Relaxed structures: Pnma IrGe(001) on C2/m Gd3BiO3(001)

4 cells of IrGe(001) on 3 of Gd3BiO3(001), with [010] along [110]; the film is strained by +1.8% and −3.1% in the plane and +1.0% along its normal. The learned potential PET-MAD placed the film on the substrate, for up to three pairs of terminations. DFT then relaxed up to 6 Å on each side of the interface, with the rest of the substrate held and the rest of the film rigid, and the same atoms of each slab alone.

The interface (18 Bi, 54 Gd, 32 Ge, 32 Ir and 54 O atoms), relaxed in r2SCAN+rVV10:
190
Lattice="-1.9673 6.5978 0 -11.804 0 0 0 0 56" pbc="T T F"
O -9.836 1.95 6.743
O -5.901 1.95 6.743
O -1.966 1.95 6.743
Gd -11.803 1.031 6.766
Gd -7.868 1.031 6.766
Gd -3.934 1.031 6.766
Bi -11.804 5.165 7.503
Bi -7.869 5.165 7.503
Bi -3.934 5.165 7.503
Gd -9.836 2.949 8.715
Gd -5.902 2.949 8.715
Gd -1.967 2.949 8.715
O -11.803 1.729 8.93
O -7.868 1.729 8.93
O -3.934 1.729 8.93
Gd -9.84 6.307 9.985
Gd -5.905 6.307 9.985
Gd -1.971 6.307 9.985
O -9.837 4.032 10.754
O -5.903 4.032 10.754
O -1.968 4.032 10.754
O -11.805 6.43 11.088
O -7.87 6.43 11.088
O -3.935 6.43 11.088
Gd -11.804 4.159 11.916
Gd -7.869 4.159 11.916
Gd -3.935 4.159 11.916
O -11.804 2.176 12.929
O -7.869 2.176 12.929
O -3.935 2.176 12.929
Gd -9.837 1.044 13.026
Gd -5.902 1.044 13.026
Gd -1.967 1.044 13.026
Bi -9.837 5.292 14.219
Bi -5.902 5.292 14.219
Bi -1.967 5.292 14.219
O -9.837 1.715 15.143
O -5.902 1.715 15.143
O -1.967 1.715 15.143
Gd -11.804 2.79 15.466
Gd -7.869 2.79 15.466
Gd -3.935 2.79 15.466
Gd -9.837 0.069 16.707
Gd -5.902 0.069 16.707
Gd -1.967 0.069 16.707
O -11.804 1.144 17.03
O -7.869 1.144 17.03
O -3.935 1.144 17.03
Bi -9.837 4.165 17.954
Bi -5.902 4.165 17.954
Bi -1.967 4.165 17.954
Gd -11.804 1.815 19.147
Gd -7.869 1.815 19.147
Gd -3.935 1.815 19.147
O -9.837 0.683 19.244
O -5.902 0.683 19.244
O -1.967 0.683 19.244
Gd -11.804 5.298 20.257
Gd -7.869 5.298 20.257
Gd -3.935 5.298 20.257
O -11.804 3.002 21.139
O -7.869 3.002 21.139
O -3.935 3.002 21.139
O -9.837 5.502 21.39
O -5.902 5.502 21.39
O -1.967 5.502 21.39
Gd -9.837 3.206 22.271
Gd -5.902 3.206 22.271
Gd -1.967 3.206 22.271
O -9.837 1.223 23.285
O -5.902 1.223 23.285
O -1.967 1.223 23.285
Gd -11.804 0.091 23.382
Gd -7.869 0.091 23.382
Gd -3.935 0.091 23.382
Bi -11.804 4.339 24.575
Bi -7.869 4.339 24.575
Bi -3.935 4.339 24.575
O -11.804 0.762 25.499
O -7.869 0.762 25.499
O -3.935 0.762 25.499
Gd -9.837 1.837 25.822
Gd -5.902 1.837 25.822
Gd -1.967 1.837 25.822
Gd -9.837 5.714 27.063
Gd -5.902 5.714 27.063
Gd -1.967 5.714 27.063
O -9.837 0.191 27.386
O -5.902 0.191 27.386
O -1.967 0.191 27.386
Bi -11.804 3.212 28.309
Bi -7.869 3.212 28.309
Bi -3.935 3.212 28.309
Gd -9.837 0.862 29.502
Gd -5.902 0.862 29.502
Gd -1.967 0.862 29.502
O -9.837 6.328 29.6
O -5.902 6.328 29.6
O -1.967 6.328 29.6
Gd -9.837 4.345 30.613
Gd -5.902 4.345 30.613
Gd -1.967 4.345 30.613
O -5.9 2.038 31.497
O -1.98 2.04 31.477
O -9.827 2.105 31.459
O -7.841 4.412 31.732
O -3.965 4.399 31.735
O -11.801 4.381 31.756
Gd -11.806 2.19 32.574
Gd -7.876 2.18 32.571
Gd -3.92 2.203 32.583
O -13.712 6.593 32.925
O -7.921 0.032 33.077
O -3.912 0.136 33.434
Gd -7.929 5.754 33.597
Gd -3.828 5.754 33.597
Gd -11.818 5.738 33.758
Bi -9.759 3.268 34.971
Bi -5.949 3.334 35.126
Bi -2.088 3.271 35.078
O -7.892 6.36 35.647
O -3.846 6.323 35.659
O -11.813 6.459 35.82
Gd -3.894 0.578 35.951
Gd -7.699 0.627 36.459
Gd -2.03 6.198 36.87
Ge -10.264 3.858 37.659
Ir -5.95 2.698 37.811
Ge -3.573 2.422 38.149
Ge -5.396 5.031 38.257
Ge -9.519 0.535 38.726
Ir -5.042 0.149 38.781
Ir -11.434 1.97 38.809
Ir -12.271 4.764 38.945
Ir -2.221 0.625 39.005
Ir -9.655 5.697 39.138
Ir -8.729 2.792 39.242
Ir -3.405 4.435 39.434
Ge -6.713 1.507 39.935
Ge -1.528 2.864 39.982
Ge -7.571 4.749 40.084
Ge -2.091 6.399 40.108
Ge -3.941 0.492 40.946
Ge -10.357 2.187 41.082
Ge -4.975 3.794 41.172
Ge -11.375 5.382 41.156
Ir -8.266 0.958 41.814
Ir -2.9 2.598 41.913
Ir -9.259 4.29 41.902
Ir -3.854 5.962 41.897
Ir -5.576 1.734 42.317
Ir -10.993 0.196 42.396
Ir -11.989 3.394 42.405
Ir -6.592 5.168 42.353
Ge -1.357 1.285 43.264
Ge -7.751 2.934 43.264
Ge -2.341 4.584 43.264
Ge -8.734 6.233 43.264
Ge -9.324 0.673 44.186
Ge -3.914 2.322 44.186
Ge -10.308 3.972 44.186
Ge -4.898 5.621 44.186
Ir -5.114 0.148 45.049
Ir -11.508 1.797 45.049
Ir -6.098 3.447 45.049
Ir -12.492 5.096 45.049
Ir -2.403 0.979 45.582
Ir -8.797 2.628 45.582
Ir -3.386 4.278 45.582
Ir -9.78 5.927 45.582
Ge -6.653 1.481 46.433
Ge -1.243 3.13 46.433
Ge -7.637 4.78 46.433
Ge -2.227 6.429 46.433
Ge -4.04 0.473 47.337
Ge -10.434 2.122 47.337
Ge -5.023 3.772 47.337
Ge -11.417 5.421 47.337
Ir -8.333 0.966 48.201
Ir -2.923 2.616 48.201
Ir -9.317 4.265 48.201
Ir -3.907 5.915 48.201
Ir -11.008 0.15 48.663
Ir -5.598 1.799 48.663
Ir -11.992 3.449 48.663
Ir -6.581 5.098 48.663
Ge -1.288 1.314 49.383
Ge -7.682 2.963 49.383
Ge -2.272 4.612 49.383
Ge -8.665 6.262 49.383

The strained slab of Pnma IrGe(001) alone (32 Ge and 32 Ir atoms), relaxed in r2SCAN+rVV10:
64
Lattice="-1.9673 6.5978 0 -11.804 0 0 0 0 25.6" pbc="T T F"
Ge -4.066 2.296 7.011
Ge -9.642 0.594 7.161
Ge -10.179 4.042 7.465
Ge -4.867 5.659 7.546
Ir -11.497 1.956 8.037
Ir -6.034 3.461 8.05
Ir -12.421 5.029 8.037
Ir -5.073 0.231 8.054
Ir -8.658 2.46 8.445
Ir -3.248 4.107 8.442
Ir -2.396 1.251 8.457
Ir -9.768 6.198 8.462
Ge -7.728 4.783 9.214
Ge -2.261 6.454 9.197
Ge -6.591 1.537 9.435
Ge -1.206 3.174 9.474
Ge -10.408 2.15 10.243
Ge -11.406 5.479 10.247
Ge -4.019 0.519 10.259
Ge -5 3.812 10.255
Ir -8.299 1.012 11.145
Ir -9.253 4.319 11.071
Ir -3.836 5.969 11.052
Ir -2.894 2.661 11.158
Ir -11.001 0.193 11.61
Ir -6.542 5.147 11.608
Ir -5.592 1.838 11.665
Ir -11.951 3.494 11.667
Ge -1.347 1.329 12.496
Ge -7.741 2.978 12.496
Ge -2.33 4.628 12.496
Ge -8.724 6.277 12.496
Ge -9.314 0.716 13.418
Ge -3.904 2.366 13.418
Ge -10.298 4.015 13.418
Ge -4.888 5.665 13.418
Ir -5.104 0.192 14.281
Ir -11.498 1.841 14.281
Ir -6.088 3.49 14.281
Ir -12.482 5.14 14.281
Ir -2.393 1.022 14.814
Ir -8.787 2.672 14.814
Ir -3.376 4.321 14.814
Ir -9.77 5.971 14.814
Ge -6.643 1.524 15.665
Ge -1.233 3.174 15.665
Ge -7.627 4.823 15.665
Ge -2.217 6.473 15.665
Ge -4.03 0.516 16.569
Ge -10.424 2.166 16.569
Ge -5.013 3.815 16.569
Ge -11.407 5.465 16.569
Ir -8.323 1.01 17.433
Ir -2.913 2.659 17.433
Ir -9.307 4.309 17.433
Ir -3.896 5.958 17.433
Ir -10.998 0.193 17.894
Ir -5.588 1.843 17.894
Ir -11.982 3.492 17.894
Ir -6.571 5.142 17.894
Ge -1.278 1.357 18.614
Ge -7.672 3.007 18.614
Ge -2.262 4.656 18.614
Ge -8.655 6.306 18.614
